Relaxed surfaces of VCrTeO6 (P42nm)

Miller indices refer to the conventional cell with roughly a = 4.6 Å, c = 9.1 Å. A slab's termination, or an adsorbate's site, needn't be the most stable one. Unless it was free, the lattice is the bulk crystal's, which may come from another functional.

A (110) slab with O2H added as an adsorbate (12 Cr, 1 H, 74 O, 12 Te and 12 V atoms, net moment 1 μB), relaxed in r2SCAN+U with the first 36 atoms held:
111
Lattice="6.4699 0 0 0 18.1809 0 0 0 23.641" pbc="T T F"
O 6.453 4.724 6.1
O 6.454 7.641 6.092
O 0.008 13.813 6.101
O 0.007 16.73 6.091
O 0.013 1.539 6.194
O 6.449 10.63 6.195
V 0.015 0.16 7.137
V 6.446 9.251 7.138
Te 3.246 1.484 7.239
Te 3.215 10.575 7.239
Cr 6.462 3.22 7.333
O 4.516 3.307 7.296
O 1.951 3.367 7.275
O 1.974 6.119 7.286
O 4.459 6.105 7.269
Te 6.46 6.179 7.276
O 1.963 9.076 7.301
O 4.473 9.061 7.297
Cr 6.469 12.31 7.335
O 1.945 12.396 7.298
O 4.509 12.457 7.277
O 2.002 15.194 7.269
O 4.487 15.209 7.288
Te 0.002 15.27 7.276
O 1.989 18.151 7.297
O 4.498 18.166 7.3
V 3.23 4.547 7.505
Cr 3.217 7.571 7.451
V 3.231 13.638 7.506
Cr 3.244 16.661 7.451
O 0.017 1.602 8.646
O 6.456 4.714 8.62
O 6.45 7.605 8.594
O 6.445 10.692 8.648
O 0.006 13.805 8.621
O 0.012 16.695 8.594
O 3.235 1.615 9.178
O 3.235 10.708 9.183
O 3.225 7.605 9.329
O 3.25 16.715 9.333
O 3.239 4.653 9.361
O 3.233 13.719 9.363
O 1.271 3.07 10.548
V 6.464 4.647 10.542
Cr 6.461 7.64 10.534
O 1.25 9.21 10.543
O 5.188 9.195 10.55
O 1.276 0.104 10.57
O 5.216 0.112 10.59
V 3.24 0.154 10.571
Te 0.016 1.599 10.57
Cr 3.242 3.066 10.575
O 5.21 3.051 10.57
O 1.309 6.159 10.565
Te 3.223 6.169 10.627
O 5.139 6.164 10.577
V 3.221 9.213 10.564
Te 6.447 10.668 10.562
O 1.25 12.132 10.595
Cr 3.218 12.124 10.579
O 5.196 12.151 10.6
V 0.007 13.735 10.571
O 1.342 15.244 10.569
O 5.153 15.242 10.583
Te 3.248 15.255 10.57
Cr 0.014 16.729 10.57
O 3.225 4.619 11.802
O 3.183 7.684 11.801
O 3.215 13.725 11.793
O 3.244 16.714 11.811
O 3.208 1.628 11.957
O 3.244 10.704 11.973
O 0.059 1.622 12.506
O 0.006 4.674 12.484
O 0.029 7.684 12.494
O 6.43 10.647 12.521
O 0.033 13.797 12.533
O 0.032 16.69 12.547
O 4.512 6.154 13.47
V 3.245 13.699 13.647
O 1.905 6.153 13.673
Te 6.445 6.191 13.706
Cr 3.266 16.709 13.693
O 4.517 0.039 13.839
O 4.498 3.229 13.827
Cr 6.432 3.227 13.814
V 3.191 4.653 13.765
Cr 3.231 7.543 13.827
O 4.53 9.055 13.797
Cr 0.001 12.311 13.817
O 1.947 12.287 13.819
O 4.511 15.235 13.847
O 2 18.14 13.838
Te 3.272 1.546 13.897
O 1.921 9.134 13.878
Te 3.147 10.621 13.899
O 4.499 12.55 13.913
O 2.038 15.194 13.903
Te 0.013 15.28 13.868
V 0.055 0.181 14.01
O 1.941 3.477 13.952
V 6.351 9.228 13.987
O 6.443 7.725 14.942
O 6.382 10.59 14.941
O 0.042 1.553 14.963
O 6.313 4.841 15.005
O 0.048 13.812 15.039
O 0.02 16.733 15.055
O 3.521 5.482 15.669
O 3.417 6.949 15.663
H 4.479 5.35 15.849

A (110) slab with O2H added as an adsorbate (12 Cr, 1 H, 74 O, 12 Te and 12 V atoms, net moment 1 μB), relaxed in r2SCAN+U with the first 36 atoms held:
111
Lattice="6.4699 0 0 0 18.1809 0 0 0 23.641" pbc="T T F"
O 6.453 4.724 6.1
O 6.454 7.641 6.092
O 0.008 13.813 6.101
O 0.007 16.73 6.091
O 0.013 1.539 6.194
O 6.449 10.63 6.195
V 0.015 0.16 7.137
V 6.446 9.251 7.138
Te 3.246 1.484 7.239
Te 3.215 10.575 7.239
Cr 6.462 3.22 7.333
O 4.516 3.307 7.296
O 1.951 3.367 7.275
O 1.974 6.119 7.286
O 4.459 6.105 7.269
Te 6.46 6.179 7.276
O 1.963 9.076 7.301
O 4.473 9.061 7.297
Cr 6.469 12.31 7.335
O 1.945 12.396 7.298
O 4.509 12.457 7.277
O 2.002 15.194 7.269
O 4.487 15.209 7.288
Te 0.002 15.27 7.276
O 1.989 18.151 7.297
O 4.498 18.166 7.3
V 3.23 4.547 7.505
Cr 3.217 7.571 7.451
V 3.231 13.638 7.506
Cr 3.244 16.661 7.451
O 0.017 1.602 8.646
O 6.456 4.714 8.62
O 6.45 7.605 8.594
O 6.445 10.692 8.648
O 0.006 13.805 8.621
O 0.012 16.695 8.594
O 3.231 1.616 9.18
O 3.237 10.707 9.182
O 3.234 7.607 9.329
O 3.24 16.718 9.331
O 3.241 4.644 9.363
O 3.231 13.724 9.36
O 1.258 9.207 10.548
O 1.272 0.099 10.564
O 5.208 0.111 10.571
V 3.237 0.155 10.565
Te 0.011 1.585 10.559
O 5.212 3.037 10.591
O 1.266 3.051 10.574
Cr 3.24 3.06 10.577
V 6.467 4.644 10.554
O 1.317 6.15 10.563
Te 3.23 6.175 10.623
O 5.144 6.155 10.578
Cr 6.467 7.641 10.551
V 3.227 9.214 10.573
O 5.198 9.202 10.571
Te 6.462 10.68 10.575
Cr 3.228 12.129 10.58
O 1.26 12.155 10.57
O 5.199 12.16 10.583
V 0.001 13.738 10.557
O 1.332 15.253 10.573
Te 3.238 15.252 10.567
O 5.144 15.25 10.571
Cr 0.002 16.725 10.552
O 3.234 4.61 11.796
O 3.197 7.665 11.818
O 3.231 13.743 11.798
O 3.243 16.731 11.795
O 3.205 1.627 11.97
O 3.222 10.701 11.972
O 0.039 1.556 12.52
O 0.027 4.659 12.491
O 0.038 7.656 12.503
O 0.01 10.709 12.509
O 0.01 13.815 12.519
O 6.456 16.707 12.534
O 4.525 6.092 13.474
V 3.219 4.673 13.731
O 1.936 6.086 13.683
V 3.238 13.639 13.66
Cr 3.247 16.719 13.661
O 4.547 0.05 13.794
Cr 0.008 3.217 13.801
O 4.521 3.195 13.816
Te 6.462 6.193 13.752
Cr 0.007 12.322 13.825
Te 0.003 15.273 13.824
O 1.913 18.147 13.781
Te 3.309 1.614 13.904
O 1.987 3.387 13.908
Cr 3.255 7.497 13.873
O 1.987 9.055 13.931
O 4.505 9.055 13.854
Te 3.246 10.515 13.901
O 1.951 12.474 13.892
O 4.533 12.491 13.878
O 1.99 15.276 13.883
O 4.492 15.272 13.881
V 0.087 0.143 13.988
V 0.004 9.253 14.021
O 0.055 1.491 14.951
O 6.349 4.764 14.988
O 6.44 7.602 14.99
O 6.461 10.648 14.952
O 6.454 16.844 15.001
O 0.007 13.877 15.055
O 3.53 5.401 15.665
O 3.422 6.865 15.694
H 4.485 5.269 15.858

A (110) slab with OH added as an adsorbate (12 Cr, 1 H, 73 O, 12 Te and 12 V atoms, net moment 1 μB), relaxed in r2SCAN+U with the first 36 atoms held:
110
Lattice="6.4699 0 0 0 18.1809 0 0 0 23.641" pbc="T T F"
O 6.453 4.724 6.1
O 6.454 7.641 6.092
O 0.008 13.813 6.101
O 0.007 16.73 6.091
O 0.013 1.539 6.194
O 6.449 10.63 6.195
V 0.015 0.16 7.137
V 6.446 9.251 7.138
Te 3.246 1.484 7.239
Te 3.215 10.575 7.239
Cr 6.462 3.22 7.333
O 4.516 3.307 7.296
O 1.951 3.367 7.275
O 1.974 6.119 7.286
O 4.459 6.105 7.269
Te 6.46 6.179 7.276
O 1.963 9.076 7.301
O 4.473 9.061 7.297
Cr 6.469 12.31 7.335
O 1.945 12.396 7.298
O 4.509 12.457 7.277
O 2.002 15.194 7.269
O 4.487 15.209 7.288
Te 0.002 15.27 7.276
O 1.989 18.151 7.297
O 4.498 18.166 7.3
V 3.23 4.547 7.505
Cr 3.217 7.571 7.451
V 3.231 13.638 7.506
Cr 3.244 16.661 7.451
O 0.017 1.602 8.646
O 6.456 4.714 8.62
O 6.45 7.605 8.594
O 6.445 10.692 8.648
O 0.006 13.805 8.621
O 0.012 16.695 8.594
O 3.237 1.623 9.18
O 3.238 10.706 9.177
O 3.235 7.598 9.34
O 3.247 16.712 9.328
O 3.243 4.633 9.358
O 3.234 13.725 9.358
V 3.24 0.145 10.545
O 1.275 0.106 10.563
O 5.213 0.113 10.579
Te 0.013 1.6 10.562
O 1.269 3.07 10.562
Cr 3.239 3.078 10.595
O 5.212 3.06 10.585
V 6.468 4.659 10.56
Te 3.227 6.132 10.616
O 1.317 6.162 10.55
O 5.14 6.163 10.589
Cr 6.467 7.635 10.556
O 1.259 9.204 10.558
V 3.228 9.221 10.552
O 5.194 9.195 10.571
Te 6.457 10.68 10.568
O 1.259 12.147 10.569
Cr 3.225 12.13 10.569
O 5.198 12.16 10.576
V 0.005 13.74 10.567
O 1.339 15.249 10.566
Te 3.244 15.253 10.569
O 5.149 15.252 10.582
Cr 0.012 16.731 10.567
O 3.211 4.651 11.828
O 3.199 7.645 11.801
O 3.226 13.726 11.785
O 3.234 16.721 11.806
O 3.212 1.607 11.943
O 3.235 10.702 11.956
O 0.047 1.608 12.494
O 0.042 4.716 12.511
O 0.045 7.627 12.532
O 6.452 10.696 12.496
O 0.027 13.808 12.522
O 0.033 16.704 12.55
V 3.238 13.64 13.637
O 4.511 3.333 13.699
O 4.49 6.137 13.704
Cr 3.231 7.582 13.667
Cr 3.253 16.652 13.684
Cr 0.001 3.228 13.775
Te 0.003 6.193 13.821
O 4.488 9.052 13.815
Cr 0.015 12.311 13.807
O 1.958 12.368 13.849
O 4.501 15.218 13.846
O 4.507 18.163 13.822
Te 3.26 1.465 13.853
O 1.966 3.408 13.915
O 1.997 6.108 13.852
O 1.975 9.09 13.874
Te 3.23 10.576 13.891
O 4.522 12.491 13.862
O 2.016 15.192 13.887
Te 0.011 15.272 13.862
O 2.001 18.155 13.872
V 0.023 0.164 14.002
V 3.261 4.563 13.971
V 6.451 9.257 13.999
O 6.453 1.559 14.93
O 6.438 10.632 14.948
O 6.376 4.738 15.022
O 6.448 7.629 15.034
O 0.021 13.821 15.042
O 0.016 16.74 15.045
O 3.558 4.691 15.701
H 4.521 4.777 15.869

A (110) slab with OH added as an adsorbate (12 Cr, 1 H, 73 O, 12 Te and 12 V atoms, net moment 1 μB), relaxed in r2SCAN+U with the first 36 atoms held:
110
Lattice="6.4699 0 0 0 18.1809 0 0 0 23.641" pbc="T T F"
O 6.453 4.724 6.1
O 6.454 7.641 6.092
O 0.008 13.813 6.101
O 0.007 16.73 6.091
O 0.013 1.539 6.194
O 6.449 10.63 6.195
V 0.015 0.16 7.137
V 6.446 9.251 7.138
Te 3.246 1.484 7.239
Te 3.215 10.575 7.239
Cr 6.462 3.22 7.333
O 4.516 3.307 7.296
O 1.951 3.367 7.275
O 1.974 6.119 7.286
O 4.459 6.105 7.269
Te 6.46 6.179 7.276
O 1.963 9.076 7.301
O 4.473 9.061 7.297
Cr 6.469 12.31 7.335
O 1.945 12.396 7.298
O 4.509 12.457 7.277
O 2.002 15.194 7.269
O 4.487 15.209 7.288
Te 0.002 15.27 7.276
O 1.989 18.151 7.297
O 4.498 18.166 7.3
V 3.23 4.547 7.505
Cr 3.217 7.571 7.451
V 3.231 13.638 7.506
Cr 3.244 16.661 7.451
O 0.017 1.602 8.646
O 6.456 4.714 8.62
O 6.45 7.605 8.594
O 6.445 10.692 8.648
O 0.006 13.805 8.621
O 0.012 16.695 8.594
O 3.233 1.626 9.181
O 3.235 10.709 9.18
O 3.232 7.6 9.341
O 3.24 16.719 9.327
O 3.239 4.628 9.355
O 3.23 13.726 9.358
Cr 0.005 16.727 10.549
O 1.273 0.1 10.558
O 5.21 0.107 10.561
V 3.239 0.16 10.561
Te 0.01 1.587 10.558
O 5.215 3.046 10.603
O 1.262 3.056 10.59
Cr 3.237 3.072 10.613
V 6.467 4.654 10.57
Te 3.228 6.128 10.614
O 1.314 6.162 10.557
O 5.142 6.164 10.581
Cr 6.465 7.633 10.562
O 1.257 9.206 10.564
V 3.225 9.221 10.553
O 5.193 9.2 10.579
Te 6.457 10.681 10.571
Cr 3.224 12.137 10.572
O 1.257 12.154 10.568
O 5.195 12.161 10.575
V 0 13.74 10.554
O 1.334 15.25 10.568
O 5.144 15.248 10.566
Te 3.239 15.259 10.562
O 3.223 4.657 11.818
O 3.2 7.647 11.803
O 3.229 13.742 11.792
O 3.244 16.727 11.793
O 3.223 1.608 11.962
O 3.222 10.713 11.96
O 0.034 1.536 12.511
O 0.024 4.704 12.516
O 0.029 7.625 12.542
O 6.46 10.71 12.501
O 0.008 13.811 12.516
O 6.466 16.691 12.526
V 3.232 13.664 13.645
O 4.486 6.13 13.698
Cr 3.221 7.587 13.673
Cr 3.251 16.727 13.66
O 4.559 0.026 13.787
Cr 0.031 3.202 13.776
O 4.546 3.168 13.785
O 2.006 3.305 13.782
Te 6.464 6.185 13.839
O 4.477 9.078 13.821
Cr 0.002 12.322 13.814
Te 0.002 15.273 13.824
O 1.906 18.137 13.775
Te 3.306 1.626 13.904
O 1.965 6.158 13.895
O 1.972 9.089 13.882
Te 3.226 10.58 13.889
O 1.948 12.447 13.866
O 4.518 12.496 13.87
O 1.996 15.261 13.883
O 4.491 15.265 13.873
V 0.081 0.14 13.981
V 3.24 4.635 13.979
V 6.448 9.254 14.005
O 0.061 1.484 14.944
O 6.446 10.644 14.943
O 6.415 4.711 15.007
O 6.401 7.641 15.036
O 0.008 13.863 15.045
O 6.459 16.826 15.001
O 3.423 4.707 15.764
H 4.318 4.442 16.031

A (110) slab with OH added as an adsorbate (12 Cr, 1 H, 73 O, 12 Te and 12 V atoms, net moment 1 μB), relaxed in r2SCAN+U with the first 36 atoms held:
110
Lattice="6.4699 0 0 0 18.1809 0 0 0 23.641" pbc="T T F"
O 6.453 4.724 6.1
O 6.454 7.641 6.092
O 0.008 13.813 6.101
O 0.007 16.73 6.091
O 0.013 1.539 6.194
O 6.449 10.63 6.195
V 0.015 0.16 7.137
V 6.446 9.251 7.138
Te 3.246 1.484 7.239
Te 3.215 10.575 7.239
Cr 6.462 3.22 7.333
O 4.516 3.307 7.296
O 1.951 3.367 7.275
O 1.974 6.119 7.286
O 4.459 6.105 7.269
Te 6.46 6.179 7.276
O 1.963 9.076 7.301
O 4.473 9.061 7.297
Cr 6.469 12.31 7.335
O 1.945 12.396 7.298
O 4.509 12.457 7.277
O 2.002 15.194 7.269
O 4.487 15.209 7.288
Te 0.002 15.27 7.276
O 1.989 18.151 7.297
O 4.498 18.166 7.3
V 3.23 4.547 7.505
Cr 3.217 7.571 7.451
V 3.231 13.638 7.506
Cr 3.244 16.661 7.451
O 0.017 1.602 8.646
O 6.456 4.714 8.62
O 6.45 7.605 8.594
O 6.445 10.692 8.648
O 0.006 13.805 8.621
O 0.012 16.695 8.594
O 3.235 1.629 9.181
O 3.236 10.709 9.179
O 3.233 7.599 9.34
O 3.245 16.718 9.327
O 3.242 4.626 9.365
O 3.234 13.725 9.358
O 1.273 0.098 10.548
Cr 0.011 16.725 10.55
O 5.212 0.103 10.563
V 3.239 0.158 10.568
Te 0.011 1.583 10.556
O 5.216 3.044 10.599
O 1.264 3.055 10.586
Cr 3.239 3.059 10.623
V 6.468 4.65 10.564
Te 3.229 6.129 10.612
O 1.317 6.158 10.556
O 5.142 6.163 10.588
Cr 6.467 7.634 10.56
O 1.257 9.208 10.563
V 3.226 9.223 10.552
O 5.193 9.196 10.575
Te 6.454 10.682 10.57
O 1.257 12.149 10.569
Cr 3.222 12.137 10.572
O 5.195 12.163 10.574
V 0.003 13.74 10.555
O 1.338 15.245 10.556
O 5.147 15.248 10.574
Te 3.243 15.258 10.562
O 3.222 4.663 11.843
O 3.196 7.647 11.8
O 3.221 13.741 11.792
O 3.231 16.721 11.794
O 3.208 1.589 11.957
O 3.234 10.713 11.956
O 0.037 1.538 12.502
O 0.032 4.705 12.51
O 0.043 7.629 12.536
O 6.443 10.708 12.5
O 0.025 13.809 12.517
O 0.036 16.684 12.523
O 4.514 3.19 13.64
V 3.232 13.686 13.648
O 4.495 6.169 13.715
Cr 3.221 7.602 13.666
Cr 3.256 16.748 13.66
O 4.585 0 13.752
Cr 0.004 3.188 13.752
O 1.98 3.232 13.792
Te 6.459 6.185 13.822
O 4.475 9.066 13.82
Cr 0.012 12.322 13.813
O 1.953 12.389 13.849
Te 0.009 15.275 13.824
O 1.911 18.171 13.792
Te 3.269 1.653 13.92
O 1.97 6.127 13.863
O 1.97 9.112 13.882
Te 3.221 10.599 13.887
O 4.514 12.546 13.879
O 2.012 15.252 13.903
O 4.503 15.283 13.858
V 0.03 0.14 13.979
V 3.244 4.649 13.959
V 6.44 9.257 14.003
O 6.467 1.495 14.933
O 6.424 10.642 14.944
O 6.376 4.709 15.004
O 6.441 7.631 15.032
O 0.023 13.861 15.043
O 0.006 16.821 15.003
O 3.589 4.617 15.674
H 4.552 4.652 15.856

A (110) slab (12 Cr, 72 O, 12 Te and 12 V atoms), relaxed in r2SCAN+U with the first 36 atoms held:
108
Lattice="6.4699 0 0 0 18.1809 0 0 0 23.641" pbc="T T F"
O 6.453 4.724 6.1
O 6.454 7.641 6.092
O 0.008 13.813 6.101
O 0.007 16.73 6.091
O 0.013 1.539 6.194
O 6.449 10.63 6.195
V 0.015 0.16 7.137
V 6.446 9.251 7.138
Te 3.246 1.484 7.239
Te 3.215 10.575 7.239
Cr 6.462 3.22 7.333
O 4.516 3.307 7.296
O 1.951 3.367 7.275
O 1.974 6.119 7.286
O 4.459 6.105 7.269
Te 6.46 6.179 7.276
O 1.963 9.076 7.301
O 4.473 9.061 7.297
Cr 6.469 12.31 7.335
O 1.945 12.396 7.298
O 4.509 12.457 7.277
O 2.002 15.194 7.269
O 4.487 15.209 7.288
Te 0.002 15.27 7.276
O 1.989 18.151 7.297
O 4.498 18.166 7.3
V 3.23 4.547 7.505
Cr 3.217 7.571 7.451
V 3.231 13.638 7.506
Cr 3.244 16.661 7.451
O 0.017 1.602 8.646
O 6.456 4.714 8.62
O 6.45 7.605 8.594
O 6.445 10.692 8.648
O 0.006 13.805 8.621
O 0.012 16.695 8.594
O 3.234 1.62 9.179
O 3.233 10.708 9.181
O 3.227 7.627 9.332
O 3.243 16.725 9.33
O 3.235 4.63 9.356
O 3.233 13.726 9.356
O 1.275 0.1 10.558
O 5.211 0.1 10.56
V 3.241 0.162 10.587
Te 0.008 1.579 10.564
Cr 3.239 3.033 10.595
O 5.212 3.046 10.592
O 1.263 3.053 10.589
V 6.463 4.645 10.578
O 1.316 6.158 10.566
Te 3.223 6.159 10.567
O 5.13 6.159 10.581
Cr 6.459 7.636 10.575
O 1.255 9.204 10.575
V 3.225 9.236 10.571
O 5.19 9.197 10.577
Te 6.453 10.685 10.572
O 1.257 12.15 10.567
Cr 3.222 12.14 10.572
O 5.194 12.164 10.57
V 0.003 13.741 10.556
O 1.339 15.244 10.554
O 5.147 15.248 10.566
Te 3.243 15.261 10.561
Cr 0.012 16.722 10.552
O 3.227 4.646 11.784
O 3.215 7.626 11.809
O 3.225 13.742 11.789
O 3.234 16.719 11.797
O 3.234 1.603 11.974
O 3.236 10.717 11.96
O 0.016 1.539 12.506
O 0.002 4.704 12.529
O 6.439 10.71 12.497
O 0.019 13.806 12.514
O 0.031 16.674 12.52
O 6.469 7.612 12.555
V 3.232 4.66 13.649
V 3.231 13.686 13.646
Cr 3.22 7.599 13.69
Cr 3.254 16.746 13.663
Cr 0.008 3.185 13.793
O 1.972 3.19 13.831
O 4.517 3.183 13.804
O 4.472 9.076 13.836
Cr 0.008 12.32 13.811
O 1.949 12.393 13.841
Te 0.007 15.27 13.826
O 1.904 18.161 13.779
O 4.59 18.165 13.764
O 1.96 6.163 13.908
O 4.487 6.161 13.898
Te 6.463 6.182 13.88
O 1.967 9.112 13.858
Te 3.214 10.601 13.897
O 4.509 12.536 13.879
O 2.009 15.245 13.897
O 4.501 15.276 13.861
V 0.023 0.13 13.982
Te 3.256 1.652 13.965
V 6.438 9.256 14.009
O 6.432 10.648 14.943
O 0.009 1.47 14.952
O 6.458 4.697 15.029
O 0.021 13.854 15.042
O 0.011 16.807 15.008
O 6.455 7.658 15.058

A (110) slab with O added as an adsorbate (12 Cr, 73 O, 12 Te and 12 V atoms, net moment 2 μB), relaxed in r2SCAN+U with the first 36 atoms held:
109
Lattice="6.4699 0 0 0 18.1809 0 0 0 23.641" pbc="T T F"
O 6.453 4.724 6.1
O 6.454 7.641 6.092
O 0.008 13.813 6.101
O 0.007 16.73 6.091
O 0.013 1.539 6.194
O 6.449 10.63 6.195
V 0.015 0.16 7.137
V 6.446 9.251 7.138
Te 3.246 1.484 7.239
Te 3.215 10.575 7.239
Cr 6.462 3.22 7.333
O 4.516 3.307 7.296
O 1.951 3.367 7.275
O 1.974 6.119 7.286
O 4.459 6.105 7.269
Te 6.46 6.179 7.276
O 1.963 9.076 7.301
O 4.473 9.061 7.297
Cr 6.469 12.31 7.335
O 1.945 12.396 7.298
O 4.509 12.457 7.277
O 2.002 15.194 7.269
O 4.487 15.209 7.288
Te 0.002 15.27 7.276
O 1.989 18.151 7.297
O 4.498 18.166 7.3
V 3.23 4.547 7.505
Cr 3.217 7.571 7.451
V 3.231 13.638 7.506
Cr 3.244 16.661 7.451
O 0.017 1.602 8.646
O 6.456 4.714 8.62
O 6.45 7.605 8.594
O 6.445 10.692 8.648
O 0.006 13.805 8.621
O 0.012 16.695 8.594
O 3.228 1.624 9.18
O 3.233 10.709 9.181
O 3.23 4.631 9.345
O 3.228 7.595 9.343
O 3.232 16.719 9.326
O 3.228 13.728 9.359
Cr 0 16.731 10.549
O 1.266 0.108 10.569
O 5.204 0.11 10.559
V 3.234 0.163 10.553
Te 0.001 1.594 10.558
O 1.255 3.059 10.597
Cr 3.233 3.089 10.61
O 5.21 3.053 10.592
V 6.462 4.657 10.572
Te 3.226 6.118 10.619
O 1.309 6.165 10.568
O 5.142 6.163 10.569
Cr 6.46 7.629 10.561
O 1.258 9.202 10.57
V 3.227 9.216 10.551
O 5.194 9.201 10.58
Te 6.461 10.681 10.571
Cr 3.228 12.138 10.572
O 1.259 12.156 10.572
O 5.198 12.16 10.575
V 6.467 13.741 10.553
O 1.329 15.252 10.573
Te 3.234 15.262 10.563
O 5.14 15.252 10.564
O 3.23 4.653 11.808
O 3.228 7.642 11.805
O 3.234 13.745 11.794
O 3.237 16.734 11.791
O 3.233 1.625 11.956
O 3.225 10.711 11.959
O 6.465 1.553 12.518
O 6.463 4.706 12.525
O 6.462 7.611 12.549
O 6.469 10.711 12.503
O 6.462 13.816 12.516
O 6.459 16.701 12.525
V 3.233 13.668 13.648
Cr 3.231 7.579 13.668
Cr 3.229 16.74 13.658
O 1.906 0.011 13.776
O 4.55 0.016 13.781
Cr 6.468 3.22 13.799
O 1.975 3.279 13.806
O 4.489 3.274 13.814
O 1.986 6.119 13.819
O 4.476 6.119 13.828
O 1.979 9.074 13.849
Cr 6.464 12.329 13.814
Te 6.465 15.281 13.82
Te 3.234 1.638 13.882
Te 6.465 6.179 13.851
O 4.483 9.082 13.856
Te 3.231 10.576 13.885
O 1.947 12.493 13.87
O 4.517 12.463 13.868
O 1.98 15.278 13.873
O 4.476 15.269 13.88
V -0.001 0.156 13.983
V 0 9.256 14.007
V 3.23 4.636 14.184
O 0.004 10.645 14.942
O 6.469 1.492 14.952
O 6.469 4.716 15.022
O 6.468 7.64 15.041
O 6.464 13.873 15.043
O 6.463 16.838 14.996
O 3.221 4.664 15.748

A (110) slab with O2H added as an adsorbate (12 Cr, 1 H, 74 O, 12 Te and 12 V atoms, net moment 1 μB), relaxed in r2SCAN+U with the first 36 atoms held:
111
Lattice="6.4699 0 0 0 18.1809 0 0 0 23.641" pbc="T T F"
O 6.453 4.724 6.1
O 6.454 7.641 6.092
O 0.008 13.813 6.101
O 0.007 16.73 6.091
O 0.013 1.539 6.194
O 6.449 10.63 6.195
V 0.015 0.16 7.137
V 6.446 9.251 7.138
Te 3.246 1.484 7.239
Te 3.215 10.575 7.239
Cr 6.462 3.22 7.333
O 4.516 3.307 7.296
O 1.951 3.367 7.275
O 1.974 6.119 7.286
O 4.459 6.105 7.269
Te 6.46 6.179 7.276
O 1.963 9.076 7.301
O 4.473 9.061 7.297
Cr 6.469 12.31 7.335
O 1.945 12.396 7.298
O 4.509 12.457 7.277
O 2.002 15.194 7.269
O 4.487 15.209 7.288
Te 0.002 15.27 7.276
O 1.989 18.151 7.297
O 4.498 18.166 7.3
V 3.23 4.547 7.505
Cr 3.217 7.571 7.451
V 3.231 13.638 7.506
Cr 3.244 16.661 7.451
O 0.017 1.602 8.646
O 6.456 4.714 8.62
O 6.45 7.605 8.594
O 6.445 10.692 8.648
O 0.006 13.805 8.621
O 0.012 16.695 8.594
O 3.224 1.618 9.18
O 3.232 10.708 9.177
O 3.22 7.601 9.336
O 3.231 16.712 9.331
O 3.226 4.642 9.367
O 3.228 13.724 9.36
V 6.458 4.647 10.547
Cr 6.453 7.642 10.549
O 1.266 0.108 10.582
V 3.234 0.143 10.553
O 5.201 0.106 10.565
Te 6.468 1.595 10.565
O 1.262 3.06 10.575
Cr 3.233 3.066 10.579
O 5.199 3.053 10.554
O 1.31 6.158 10.577
Te 3.221 6.157 10.625
O 5.132 6.158 10.568
O 1.255 9.202 10.557
V 3.227 9.223 10.554
O 5.192 9.202 10.553
Te 6.458 10.68 10.57
O 1.259 12.147 10.578
Cr 3.227 12.129 10.574
O 5.197 12.158 10.575
V 6.468 13.739 10.57
O 1.33 15.25 10.579
Te 3.236 15.251 10.573
O 5.14 15.251 10.574
Cr 0.001 16.728 10.569
O 3.243 4.62 11.822
O 3.24 7.675 11.805
O 3.228 13.726 11.789
O 3.235 16.722 11.809
O 3.238 1.616 11.957
O 3.24 10.696 11.965
O 6.447 1.608 12.497
O 6.423 4.673 12.477
O 6.432 7.656 12.512
O 6.451 10.689 12.501
O 6.467 13.806 12.525
O 6.464 16.706 12.553
O 1.935 6.097 13.504
O 4.483 6.115 13.631
V 3.227 13.616 13.642
Te 6.444 6.179 13.749
Cr 3.202 7.525 13.728
Cr 3.226 16.644 13.688
Cr 6.445 3.233 13.792
O 1.946 3.377 13.835
V 3.196 4.6 13.825
Cr 6.466 12.31 13.813
Te 3.222 1.462 13.87
O 4.476 3.406 13.898
O 4.481 9.029 13.886
O 1.963 9.065 13.853
Te 3.236 10.537 13.896
O 1.941 12.413 13.868
O 4.516 12.45 13.866
O 1.984 15.201 13.87
O 4.472 15.207 13.866
Te 6.461 15.269 13.865
O 1.972 18.161 13.852
O 4.474 18.16 13.864
V 6.458 0.163 14.007
V 6.46 9.243 14
O 6.459 1.558 14.937
O 0.009 4.763 14.978
O 0.08 7.579 15.014
O 6.445 10.615 14.951
O 6.466 13.821 15.047
O 6.464 16.74 15.047
O 3.086 5.231 15.583
O 2.984 6.654 15.73
H 2.035 6.762 15.963
